Relaxed structures: Pm-3m ErMg(110) on P4mm PbTiO3(100)

3 cells of ErMg(110) on 4 of PbTiO3(100), with [001] along [010]; the film is strained by +4.0% and +3.9% in the plane and −1.8% along its normal. The learned potential PET-MAD placed the film on the substrate, for up to three pairs of terminations. DFT then relaxed up to 6 Å on each side of the interface, with the rest of the substrate held and the rest of the film rigid, and the same atoms of each slab alone.

The interface (15 Er, 15 Mg, 60 O, 20 Pb and 20 Ti atoms), relaxed in r2SCAN+rVV10:
130
Lattice="3.8953 0 0 0 16.5318 0 0 0 44.8" pbc="T T F"
O 1.945 2.581 7.094
Pb 0.01 3.959 7.106
O 1.945 6.714 7.094
Pb 0.01 8.092 7.106
O 1.945 10.847 7.094
Pb 0.01 12.225 7.106
O 1.945 14.98 7.094
Pb 0.01 16.358 7.106
Ti 1.952 2.214 8.942
Ti 1.952 6.347 8.942
Ti 1.952 10.479 8.942
Ti 1.952 14.613 8.942
O 1.941 0.439 8.955
O 3.893 2.579 8.974
O 1.941 4.572 8.955
O 3.893 6.712 8.974
O 1.941 8.704 8.955
O 3.893 10.844 8.974
O 1.941 12.838 8.955
O 3.893 14.977 8.974
O 1.944 2.558 10.946
O 1.944 6.691 10.946
O 1.944 10.824 10.946
O 1.944 14.957 10.946
Pb 0.008 4.118 10.97
Pb 0.008 8.251 10.97
Pb 0.008 12.384 10.97
Pb 0.008 16.517 10.97
O 1.948 0.443 12.88
Ti 1.948 2.231 12.88
O 0 2.542 12.88
O 1.948 4.576 12.88
Ti 1.948 6.364 12.88
O 0 6.676 12.88
O 1.948 8.709 12.88
Ti 1.948 10.496 12.88
O 0 10.808 12.88
O 1.948 12.842 12.88
Ti 1.948 14.629 12.88
O 0 14.941 12.88
Pb 0 0.016 14.827
O 1.948 2.542 14.827
Pb 0 4.149 14.827
O 1.948 6.676 14.827
Pb 0 8.282 14.827
O 1.948 10.808 14.827
Pb 0 12.415 14.827
O 1.948 14.941 14.827
O 1.948 0.443 16.775
Ti 1.948 2.231 16.775
O 0 2.542 16.775
O 1.948 4.576 16.775
Ti 1.948 6.364 16.775
O 0 6.676 16.775
O 1.948 8.709 16.775
Ti 1.948 10.496 16.775
O 0 10.808 16.775
O 1.948 12.842 16.775
Ti 1.948 14.629 16.775
O 0 14.941 16.775
Pb 0 0.016 18.723
O 1.948 2.542 18.723
Pb 0 4.149 18.723
O 1.948 6.676 18.723
Pb 0 8.282 18.723
O 1.948 10.808 18.723
Pb 0 12.415 18.723
O 1.948 14.941 18.723
Ti 1.948 2.297 20.671
O 1.948 4.544 20.739
Ti 1.948 6.36 20.677
O 0 6.68 20.704
O 1.948 8.711 20.733
Ti 1.948 10.525 20.67
O 0 10.851 20.715
Ti 1.948 14.675 20.66
O 0 14.98 20.743
O 1.948 0.457 20.803
O 0.001 2.557 20.762
O 1.948 12.86 20.751
Pb 0.001 8.288 22.44
Pb 0.001 12.477 22.44
Pb 0 0.068 22.457
Pb 0.001 4.113 22.576
O 1.948 2.609 22.717
O 1.949 6.694 22.662
O 1.948 10.869 22.673
O 1.949 14.943 22.751
Ti 1.95 1.896 24.537
Ti 1.95 6.65 24.631
Ti 1.95 10.64 24.593
Ti 1.949 14.741 24.609
O 0.001 2.446 24.715
O 0.002 6.805 24.7
O 1.95 8.724 24.767
O 0.002 10.783 24.881
O 0.002 14.592 24.867
O 1.95 12.782 24.988
O 1.95 0.137 25.131
O 1.95 4.983 25.627
Er 0.003 8.645 26.065
Er 0.002 12.732 26.123
Er 0.003 3.981 26.287
Mg 1.954 0.233 27.146
Mg 1.951 6.206 27.481
Mg 1.951 10.703 27.711
Mg 1.952 13.961 29.107
Mg 1.952 2.927 29.213
Mg 1.952 8.444 29.585
Er 0.005 0.148 29.778
Er 0.004 5.574 29.829
Er 0.004 11.376 29.887
Mg 1.952 0.188 32.279
Er 0.005 2.943 32.279
Mg 1.952 5.699 32.279
Er 0.005 8.454 32.279
Mg 1.952 11.209 32.279
Er 0.005 13.964 32.279
Mg 1.954 2.945 34.886
Mg 1.954 8.456 34.886
Mg 1.954 13.966 34.886
Er 0.001 0.187 34.964
Er 0.001 5.697 34.964
Er 0.001 11.208 34.964
Er 0.002 2.934 37.432
Er 0.002 8.445 37.432
Er 0.002 13.955 37.432
Mg 1.95 0.181 37.598
Mg 1.95 5.692 37.598
Mg 1.95 11.202 37.598

The strained slab of Pm-3m ErMg(110) alone (15 Er and 15 Mg atoms), relaxed in r2SCAN+rVV10:
30
Lattice="3.8953 0 0 0 16.5318 0 0 0 24" pbc="T T F"
Mg 1.969 0.414 6.717
Mg 1.969 5.925 6.717
Mg 1.969 11.436 6.716
Er 0.022 3.17 6.957
Er 0.022 8.681 6.957
Er 0.022 14.19 6.958
Er 0.021 0.417 9.311
Er 0.021 5.927 9.311
Er 0.021 11.438 9.311
Mg 1.969 3.173 9.46
Mg 1.969 8.683 9.46
Mg 1.969 14.194 9.46
Mg 1.97 0.408 12.002
Er 0.022 3.163 12.002
Mg 1.97 5.919 12.002
Er 0.022 8.674 12.002
Mg 1.97 11.429 12.002
Er 0.022 14.185 12.002
Mg 1.971 3.165 14.61
Mg 1.971 8.676 14.61
Mg 1.971 14.186 14.61
Er 0.018 0.407 14.688
Er 0.018 5.918 14.688
Er 0.018 11.428 14.688
Er 0.019 3.155 17.156
Er 0.019 8.665 17.156
Er 0.019 14.176 17.156
Mg 1.967 0.401 17.322
Mg 1.967 5.912 17.322
Mg 1.967 11.423 17.322

The interface (15 Er, 15 Mg, 60 O, 20 Pb and 20 Ti atoms), relaxed in r2SCAN+rVV10:
130
Lattice="3.8953 0 0 0 16.5318 0 0 0 44.8" pbc="T T F"
O 0.003 2.51 7.009
O 0.003 6.643 7.009
O 0.003 10.776 7.009
O 0.003 14.909 7.009
O 1.948 0.468 7.12
O 1.948 4.601 7.12
O 1.948 8.734 7.12
O 1.948 12.867 7.12
Ti 1.946 2.236 7.198
Ti 1.946 6.369 7.198
Ti 1.946 10.502 7.198
Ti 1.946 14.635 7.198
Pb 0 0.076 8.863
Pb 0 4.209 8.863
Pb 0 8.342 8.863
Pb 0 12.475 8.863
O 1.948 2.512 9.008
O 1.948 6.645 9.008
O 1.948 10.778 9.008
O 1.948 14.911 9.008
O 1.946 0.462 10.973
Ti 1.941 2.227 10.993
O 0.001 2.549 10.97
O 1.946 4.594 10.973
Ti 1.941 6.36 10.993
O 0.001 6.682 10.97
O 1.946 8.727 10.973
Ti 1.941 10.492 10.993
O 0.001 10.815 10.97
O 1.946 12.86 10.973
Ti 1.941 14.626 10.993
O 0.001 14.948 10.97
Pb 0 0.016 12.907
O 1.948 2.542 12.907
Pb 0 4.149 12.907
O 1.948 6.676 12.907
Pb 0 8.282 12.907
O 1.948 10.808 12.907
Pb 0 12.415 12.907
O 1.948 14.941 12.907
O 1.948 0.443 14.854
Ti 1.948 2.231 14.854
O 0 2.542 14.854
O 1.948 4.576 14.854
Ti 1.948 6.364 14.854
O 0 6.676 14.854
O 1.948 8.709 14.854
Ti 1.948 10.496 14.854
O 0 10.808 14.854
O 1.948 12.842 14.854
Ti 1.948 14.629 14.854
O 0 14.941 14.854
Pb 0 0.016 16.802
O 1.948 2.542 16.802
Pb 0 4.149 16.802
O 1.948 6.676 16.802
Pb 0 8.282 16.802
O 1.948 10.808 16.802
Pb 0 12.415 16.802
O 1.948 14.941 16.802
O 1.948 0.443 18.75
Ti 1.948 2.231 18.75
O 0 2.542 18.75
O 1.948 4.576 18.75
Ti 1.948 6.364 18.75
O 0 6.676 18.75
O 1.948 8.709 18.75
Ti 1.948 10.496 18.75
O 0 10.808 18.75
O 1.948 12.842 18.75
Ti 1.948 14.629 18.75
O 0 14.941 18.75
Pb 0 0.064 20.641
Pb 0 12.432 20.648
O 1.947 14.959 20.634
O 1.948 2.533 20.682
Pb 0 4.098 20.736
O 1.948 6.706 20.738
Pb 0 8.251 20.709
O 1.948 10.78 20.738
O 3.895 14.944 22.544
O 1.948 0.384 22.563
Ti 1.948 2.152 22.637
O 0 2.415 22.587
O 1.948 4.538 22.628
O 1.948 12.845 22.562
Ti 1.948 14.655 22.557
Ti 1.948 6.284 22.693
O 0.001 6.715 22.698
Ti 1.949 10.624 22.687
O 1.949 8.833 22.844
O 0.001 10.886 22.762
O 1.946 14.956 24.449
Pb 0.001 8.351 24.472
Pb 0.002 12.683 24.451
O 1.949 2.299 24.624
Pb 0 16.309 24.558
O 1.949 6.622 24.654
Pb 0.001 3.927 24.774
O 1.949 11.1 24.754
Er 1.951 1.618 26.625
Er 1.952 6.353 26.715
Er 1.952 11.371 26.826
Mg 0.008 14.407 27.337
Mg 0.005 8.808 27.573
Mg 0.005 3.887 27.712
Mg 0.006 1.003 29.543
Mg 0.006 12.002 29.64
Mg 0.006 6.425 29.671
Er 1.956 14.778 29.85
Er 1.954 9.261 29.959
Er 1.954 3.664 30.063
Er 1.954 0.949 32.429
Mg 0.007 3.704 32.429
Er 1.954 6.459 32.429
Mg 0.007 9.214 32.429
Er 1.954 11.97 32.429
Mg 0.007 14.725 32.429
Mg 0.009 0.95 35.036
Mg 0.009 6.461 35.036
Mg 0.009 11.972 35.036
Er 1.95 3.703 35.114
Er 1.95 9.213 35.114
Er 1.95 14.724 35.114
Er 1.951 0.94 37.582
Er 1.951 6.45 37.582
Er 1.951 11.961 37.582
Mg 0.004 3.697 37.748
Mg 0.004 9.208 37.748
Mg 0.004 14.718 37.748
